Relaxed surfaces of ScC3Ti3N (P4/nmm)

Miller indices refer to the conventional cell with roughly a = 3.1 Å, c = 17.6 Å. A slab's termination, or an adsorbate's site, needn't be the most stable one. Unless it was free, the lattice is the bulk crystal's, which may come from another functional.

A (001) slab (6 C, 2 N, 2 Sc and 6 Ti atoms), relaxed in RPBE:
16
Lattice="3.1102 0 0 0 3.1102 0 0 0 30.2985" pbc="T T F"
N 0.778 0.778 7.507
Sc 2.333 2.333 7.496
Ti 0.778 0.778 9.715
C 2.333 2.333 9.726
C 0.778 0.778 11.886
Ti 2.333 2.333 11.897
Ti 0.778 0.778 14.063
C 2.333 2.333 14.064
C 0.778 0.778 16.235
Ti 2.333 2.333 16.235
Ti 0.778 0.778 18.402
C 2.333 2.333 18.413
C 0.778 0.778 20.573
Ti 2.333 2.333 20.584
Sc 0.778 0.778 22.802
N 2.333 2.333 22.792

A (001) slab with H added as an adsorbate (24 C, 1 H, 8 N, 8 Sc and 24 Ti atoms), relaxed in RPBE with the first 32 atoms held:
65
Lattice="6.2204 0 0 0 6.2204 0 0 0 30.2985" pbc="T T F"
Sc 2.333 2.333 6.246
Sc 5.443 2.333 6.246
Sc 2.333 5.443 6.246
Sc 5.443 5.443 6.246
N 0.778 0.778 6.257
N 3.888 0.778 6.257
N 0.778 3.888 6.257
N 3.888 3.888 6.257
Ti 0.778 0.778 8.465
Ti 3.888 0.778 8.465
C 2.333 2.333 8.476
C 5.443 2.333 8.476
Ti 0.778 3.888 8.465
Ti 3.888 3.888 8.465
C 2.333 5.443 8.476
C 5.443 5.443 8.476
C 0.778 0.778 10.636
C 3.888 0.778 10.636
Ti 2.333 2.333 10.647
Ti 5.443 2.333 10.647
C 0.778 3.888 10.636
C 3.888 3.888 10.636
Ti 2.333 5.443 10.647
Ti 5.443 5.443 10.647
Ti 0.778 0.778 12.813
Ti 3.888 0.778 12.813
C 2.333 2.333 12.814
C 5.443 2.333 12.814
Ti 0.778 3.888 12.813
Ti 3.888 3.888 12.813
C 2.333 5.443 12.814
C 5.443 5.443 12.814
C 0.777 0.777 14.99
C 3.888 0.777 14.99
Ti 2.333 2.333 14.971
Ti 5.443 2.333 14.986
C 0.777 3.888 14.99
C 3.888 3.888 14.99
Ti 2.333 5.443 14.986
Ti 5.443 5.443 14.969
Ti 0.769 0.769 17.137
Ti 3.896 0.769 17.137
Ti 0.769 3.896 17.137
Ti 3.896 3.896 17.137
C 2.333 2.333 17.166
C 5.443 2.333 17.166
C 2.333 5.443 17.166
C 5.443 5.443 17.187
Ti 2.333 2.333 19.18
C 0.789 0.789 19.35
C 3.876 0.789 19.35
Ti 5.443 2.333 19.343
C 0.789 3.876 19.35
C 3.876 3.876 19.35
Ti 2.333 5.443 19.343
Ti 5.443 5.443 19.308
Sc 0.755 0.755 21.582
Sc 3.91 0.755 21.582
N 5.443 2.333 21.568
Sc 0.755 3.91 21.582
Sc 3.91 3.91 21.582
N 2.333 5.443 21.568
N 5.443 5.443 21.635
N 2.333 2.333 22.087
H 2.333 2.333 23.128

A (001) slab (24 C, 8 N, 8 Sc and 24 Ti atoms), relaxed in RPBE with the first 32 atoms held:
64
Lattice="6.2204 0 0 0 6.2204 0 0 0 30.2985" pbc="T T F"
Sc 2.333 2.333 6.246
Sc 5.443 2.333 6.246
Sc 2.333 5.443 6.246
Sc 5.443 5.443 6.246
N 0.778 0.778 6.257
N 3.888 0.778 6.257
N 0.778 3.888 6.257
N 3.888 3.888 6.257
Ti 0.778 0.778 8.465
Ti 3.888 0.778 8.465
C 2.333 2.333 8.476
C 5.443 2.333 8.476
Ti 0.778 3.888 8.465
Ti 3.888 3.888 8.465
C 2.333 5.443 8.476
C 5.443 5.443 8.476
C 0.778 0.778 10.636
C 3.888 0.778 10.636
Ti 2.333 2.333 10.647
Ti 5.443 2.333 10.647
C 0.778 3.888 10.636
C 3.888 3.888 10.636
Ti 2.333 5.443 10.647
Ti 5.443 5.443 10.647
Ti 0.778 0.778 12.813
Ti 3.888 0.778 12.813
C 2.333 2.333 12.814
C 5.443 2.333 12.814
Ti 0.778 3.888 12.813
Ti 3.888 3.888 12.813
C 2.333 5.443 12.814
C 5.443 5.443 12.814
C 0.778 0.778 14.986
C 3.888 0.778 14.986
Ti 2.333 2.333 14.985
Ti 5.443 2.333 14.986
C 0.778 3.888 14.986
C 3.888 3.888 14.986
Ti 2.333 5.443 14.986
Ti 5.443 5.443 14.986
Ti 0.778 0.778 17.153
Ti 3.887 0.778 17.153
C 2.333 2.333 17.164
C 5.443 2.333 17.164
Ti 0.778 3.887 17.153
Ti 3.887 3.887 17.153
C 2.333 5.443 17.164
C 5.443 5.443 17.165
C 0.777 0.777 19.324
C 3.888 0.777 19.324
Ti 2.333 2.333 19.337
Ti 5.443 2.333 19.334
C 0.777 3.888 19.324
C 3.888 3.888 19.324
Ti 2.333 5.443 19.334
Ti 5.443 5.443 19.336
N 2.333 2.333 21.536
N 5.443 2.333 21.548
N 2.333 5.443 21.548
N 5.443 5.443 21.541
Sc 0.777 0.777 21.555
Sc 3.888 0.777 21.555
Sc 0.777 3.888 21.555
Sc 3.888 3.888 21.555
